Relaxed point defects in PdB2O4 (I-42d)

Each is one defect in a periodic cell, named by the atoms that it adds and removes. Nearby atoms may have rearranged, and its site needn't be the most stable one. Unless it was free, the lattice is the bulk crystal's, which may come from another functional.

N in place of one O atom (B36NO71Pd18, charge -1), loosely relaxed in r2SCAN:
126
Lattice="0 11.6852 0 -11.6852 0 0 -5.8426 5.8426 8.5631" pbc="T T T"
O -0.814 1.89 0.01
O -3.661 0.86 0.238
O -8.027 10.829 0.236
B -9.526 4.116 0.322
B -2.176 7.586 0.303
B -11.711 2.919 0.724
O -8.775 2.914 0.712
Pd -6.783 2.919 0.714
O -4.804 2.925 0.714
B -11.654 8.715 0.712
O -6.884 8.769 0.711
Pd -4.912 8.775 0.712
O -2.93 8.778 0.711
B -9.529 1.728 1.12
B -2.157 9.954 1.121
O -3.66 4.986 1.191
O -8.003 6.699 1.197
O -12.516 3.912 1.415
Pd -11.668 5.892 1.418
O -1.921 6.681 1.433
N -10.835 7.689 1.356
O -9.756 5.02 1.453
O -10.825 2.178 1.668
B -4.112 3.689 1.736
B -7.576 8.005 1.738
O -12.556 9.51 1.658
B -8.745 5.826 2.146
B -2.916 5.867 2.135
Pd -8.76 10.736 2.143
O -2.932 10.651 2.139
Pd -2.936 12.627 2.141
O -8.763 12.722 2.139
O -2.935 2.934 2.151
O -8.742 8.752 2.167
B -13.413 3.684 2.535
B -9.976 7.961 2.515
O -6.701 2.183 2.615
O -4.988 9.504 2.619
O -7.715 5.015 2.846
O -3.948 6.662 2.85
O -5.031 3.944 2.868
Pd -5.837 5.845 2.85
O -6.643 7.742 2.869
O -2.189 4.986 3.086
O -9.449 6.691 3.114
B -3.687 9.956 3.158
B -8.001 13.414 3.156
O -12.731 2.921 3.569
Pd -10.748 2.918 3.562
O -8.749 2.919 3.564
B -5.83 2.917 3.569
O -10.637 8.745 3.583
Pd -12.614 8.773 3.553
B -5.853 8.767 3.573
O -2.934 8.771 3.563
B -7.991 4.106 3.974
B -3.682 7.583 3.977
O -9.492 10.819 4.045
O -13.882 12.545 4.043
O -6.657 9.791 4.28
O -3.949 10.87 4.298
Pd -5.845 11.684 4.286
O -7.742 12.5 4.294
O -5.027 13.577 4.269
O -6.699 3.645 4.518
O -4.977 8.041 4.526
B -9.952 9.516 4.581
B -13.423 13.843 4.583
O -8.756 4.797 4.993
Pd -14.607 4.906 4.987
Pd -8.746 6.78 4.993
O -14.6 6.89 4.993
O -8.759 8.779 5.008
B -14.611 11.676 5.001
B -8.768 11.694 4.994
O -14.61 14.594 4.993
B -7.576 9.53 5.414
B -4.113 13.843 5.408
O -12.542 8.04 5.471
O -10.831 15.344 5.462
O -10.866 9.791 5.724
O -13.586 10.872 5.702
Pd -11.689 11.685 5.697
O -9.796 12.501 5.692
O -12.506 13.585 5.716
B -9.531 4.111 6.006
B -13.835 7.581 6.011
O -8.034 10.83 5.952
O -15.341 12.547 5.951
O -14.59 8.766 6.426
B -11.672 8.768 6.421
O -6.882 8.769 6.433
Pd -4.9 8.767 6.436
B -11.704 14.612 6.416
O -8.789 14.604 6.417
Pd -6.793 14.607 6.421
O -4.805 14.611 6.417
B -13.843 9.957 6.838
B -9.541 13.418 6.829
O -15.332 4.988 6.891
O -8.035 6.706 6.903
O -9.791 5.031 7.138
Pd -11.684 5.845 7.137
O -13.577 6.662 7.145
O -10.869 7.743 7.125
O -12.504 15.637 7.117
O -12.543 9.5 7.377
O -10.837 13.882 7.368
B -15.801 15.375 7.443
B -7.572 7.997 7.451
B -8.765 5.829 7.849
B -14.604 5.857 7.848
O -14.603 14.627 7.84
O -8.762 8.751 7.858
O -14.607 10.643 7.855
Pd -8.776 10.749 7.854
Pd -14.615 12.629 7.867
O -8.795 12.729 7.853
B -9.953 8.002 8.259
O -16.666 9.494 8.337
O -6.75 13.895 8.3
B -13.421 15.373 8.256
Pd -5.839 5.832 8.547
O -15.624 6.657 8.548
O -7.751 16.713 8.548
O -16.72 15.639 8.556

N in place of one O atom (B36NO71Pd18, charge +1), relaxed in r2SCAN:
126
Lattice="0 11.6852 0 -11.6852 0 0 -5.8426 5.8426 8.5631" pbc="T T T"
O -0.809 1.897 0.017
O -10.869 9.792 0.014
Pd -11.679 11.69 0.018
O -3.655 0.859 0.238
O -8.024 10.829 0.244
B -9.509 4.136 0.286
B -2.156 7.575 0.302
B -11.689 2.921 0.714
N -8.712 2.922 0.711
Pd -6.838 2.921 0.714
O -4.81 2.922 0.712
B -11.676 8.764 0.715
O -6.881 8.764 0.715
Pd -4.9 8.761 0.715
O -2.905 8.764 0.715
B -9.508 1.707 1.14
B -2.156 9.953 1.125
O -3.654 4.984 1.189
O -8.025 6.701 1.184
O -12.495 3.945 1.412
O -9.775 5.028 1.434
Pd -11.68 5.837 1.418
O -1.892 6.656 1.437
O -10.871 7.733 1.413
O -10.81 2.195 1.67
B -4.112 3.685 1.722
B -7.569 7.997 1.731
O -12.543 9.497 1.668
O -2.92 2.938 2.139
B -8.752 5.836 2.142
B -2.921 5.855 2.14
O -8.765 8.741 2.138
O -2.921 10.646 2.141
Pd -8.778 10.731 2.144
Pd -2.925 12.628 2.138
O -8.783 12.697 2.181
O -6.714 2.17 2.615
B -13.419 3.688 2.551
B -9.954 7.993 2.55
O -4.983 9.495 2.616
O -7.734 5.029 2.844
Pd -5.839 5.843 2.849
O -3.945 6.659 2.845
O -5.04 3.942 2.854
O -6.657 7.737 2.868
O -2.185 4.986 3.093
O -9.497 6.696 3.089
B -3.689 9.957 3.158
B -8.003 13.399 3.178
O -8.755 2.93 3.539
O -12.724 2.925 3.568
Pd -10.747 2.922 3.569
B -5.835 2.914 3.564
Pd -12.626 8.759 3.566
O -10.645 8.758 3.568
B -5.856 8.767 3.568
O -2.935 8.768 3.575
B -7.997 4.114 3.977
B -3.686 7.578 3.978
O -9.494 10.821 4.047
O -13.878 12.552 4.039
O -6.662 9.79 4.27
O -3.952 10.874 4.291
Pd -5.844 11.687 4.284
O -7.74 12.506 4.317
O -5.03 13.583 4.267
O -6.709 3.644 4.514
O -4.985 8.032 4.521
B -9.953 9.524 4.587
B -13.419 13.845 4.586
O -8.768 4.797 4.993
Pd -14.61 4.906 4.995
Pd -8.77 6.779 4.997
O -14.608 6.887 4.998
O -8.765 8.773 4.997
B -14.612 11.679 4.986
B -8.767 11.694 5.006
O -14.607 14.6 4.992
B -7.577 9.527 5.405
B -4.112 13.849 5.4
O -12.552 8.042 5.475
O -10.829 15.339 5.468
O -10.87 9.788 5.721
O -13.584 10.865 5.675
Pd -11.686 11.685 5.707
O -9.795 12.497 5.701
O -12.505 13.581 5.722
O -15.338 12.553 5.944
B -9.53 4.107 6.015
B -13.84 7.572 6.015
O -8.036 10.82 5.954
B -11.675 8.771 6.424
O -6.883 8.763 6.424
Pd -4.906 8.762 6.422
B -11.7 14.605 6.423
O -8.779 14.602 6.416
Pd -6.783 14.605 6.42
O -4.802 14.613 6.421
O -14.599 8.756 6.451
B -13.844 9.97 6.814
B -9.532 13.415 6.833
O -15.34 4.987 6.9
O -8.028 6.701 6.899
O -9.789 5.026 7.148
Pd -11.682 5.843 7.144
O -13.576 6.654 7.145
O -10.882 7.742 7.133
O -12.502 15.635 7.124
B -7.577 7.998 7.441
O -12.554 9.513 7.374
O -10.827 13.878 7.373
B -15.796 15.375 7.439
B -14.595 5.847 7.847
O -14.624 10.674 7.808
Pd -14.616 12.641 7.844
O -8.764 12.724 7.85
B -8.763 5.831 7.851
O -8.764 8.747 7.851
Pd -8.769 10.743 7.851
O -14.605 14.63 7.853
B -9.956 8 8.266
O -16.654 9.488 8.321
O -6.701 13.875 8.325
B -13.411 15.374 8.262
O -15.617 6.656 8.556
O -7.735 16.715 8.554

N in place of one O atom (B36NO71Pd18, atomic moments summing to 0.8 μB), loosely relaxed in r2SCAN:
126
Lattice="0 11.6852 0 -11.6852 0 0 -5.8426 5.8426 8.5631" pbc="T T T"
O -0.811 1.896 0.015
Pd -0.003 11.685 0.005
O -3.655 0.86 0.24
O -8.039 10.825 0.237
B -9.526 4.112 0.312
B -2.178 7.585 0.293
B -11.701 2.926 0.723
O -8.779 2.919 0.713
Pd -6.782 2.918 0.711
O -4.801 2.925 0.712
B -11.7 8.762 0.687
O -6.887 8.765 0.71
Pd -4.91 8.772 0.71
O -2.923 8.775 0.712
B -9.531 1.729 1.123
B -2.17 9.96 1.121
O -3.651 4.986 1.19
O -8.026 6.7 1.189
O -12.499 3.939 1.418
Pd -11.664 5.886 1.42
O -1.906 6.675 1.424
O -9.772 5.028 1.451
N -10.937 7.677 1.459
O -10.824 2.187 1.668
B -4.107 3.688 1.731
B -7.569 7.998 1.733
O -12.553 9.502 1.659
O -2.922 2.939 2.143
B -2.916 5.862 2.136
O -8.761 8.74 2.14
Pd -8.773 10.737 2.14
O -2.926 10.652 2.143
Pd -2.93 12.63 2.144
O -8.763 12.72 2.138
B -8.741 5.817 2.15
B -13.41 3.687 2.541
O -6.7 2.185 2.612
B -9.932 7.964 2.578
O -4.984 9.499 2.616
O -7.717 5.012 2.838
Pd -5.832 5.84 2.843
O -3.944 6.662 2.844
O -5.025 3.944 2.864
O -6.651 7.74 2.866
O -2.178 4.992 3.086
O -9.445 6.684 3.124
B -3.688 9.957 3.159
B -7.998 13.413 3.155
O -12.726 2.922 3.568
Pd -10.745 2.917 3.57
O -8.747 2.917 3.564
B -5.827 2.916 3.563
Pd -12.616 8.743 3.556
O -10.632 8.74 3.588
B -5.852 8.767 3.57
O -2.93 8.767 3.563
B -7.991 4.103 3.974
B -3.683 7.578 3.976
O -9.493 10.817 4.043
O -13.879 12.546 4.044
O -6.658 9.79 4.274
O -3.946 10.87 4.298
Pd -5.843 11.684 4.272
O -7.74 12.498 4.291
O -5.024 13.577 4.266
O -6.696 3.646 4.513
O -4.978 8.038 4.521
B -9.945 9.523 4.596
B -13.419 13.844 4.584
O -8.754 4.795 4.994
Pd -14.604 4.907 4.988
Pd -8.74 6.776 5.009
O -14.603 6.888 4.994
O -8.756 8.774 5.005
B -14.607 11.675 4.997
B -8.765 11.696 4.993
O -14.607 14.596 4.993
B -7.572 9.53 5.411
B -4.111 13.845 5.4
O -12.544 8.036 5.47
O -10.831 15.346 5.466
O -10.867 9.793 5.723
O -13.581 10.876 5.701
Pd -11.686 11.689 5.702
O -9.795 12.502 5.688
O -12.507 13.584 5.721
O -8.032 10.829 5.948
B -9.531 4.112 6.009
B -13.841 7.579 6.013
O -15.341 12.548 5.951
O -14.591 8.769 6.423
B -11.669 8.767 6.423
O -6.88 8.769 6.431
Pd -4.899 8.772 6.426
B -11.704 14.613 6.419
O -8.787 14.606 6.416
Pd -6.792 14.607 6.405
O -4.808 14.609 6.413
B -13.838 9.955 6.833
B -9.541 13.419 6.824
O -15.339 4.986 6.891
O -8.025 6.703 6.907
O -9.789 5.032 7.142
Pd -11.687 5.846 7.127
O -13.583 6.662 7.148
O -10.868 7.741 7.125
O -12.509 15.637 7.122
B -7.57 7.999 7.448
O -12.542 9.498 7.374
O -10.834 13.882 7.369
B -15.802 15.375 7.429
B -14.61 5.856 7.847
Pd -8.777 10.748 7.848
O -8.788 12.729 7.848
O -14.614 14.622 7.847
B -8.765 5.832 7.851
O -8.76 8.75 7.856
O -14.605 10.646 7.853
Pd -14.621 12.627 7.859
B -9.951 8.001 8.261
O -16.666 9.503 8.331
O -6.742 13.898 8.293
B -13.423 15.374 8.257
O -15.635 6.658 8.549
O -16.72 15.627 8.559
O -7.742 16.716 8.554
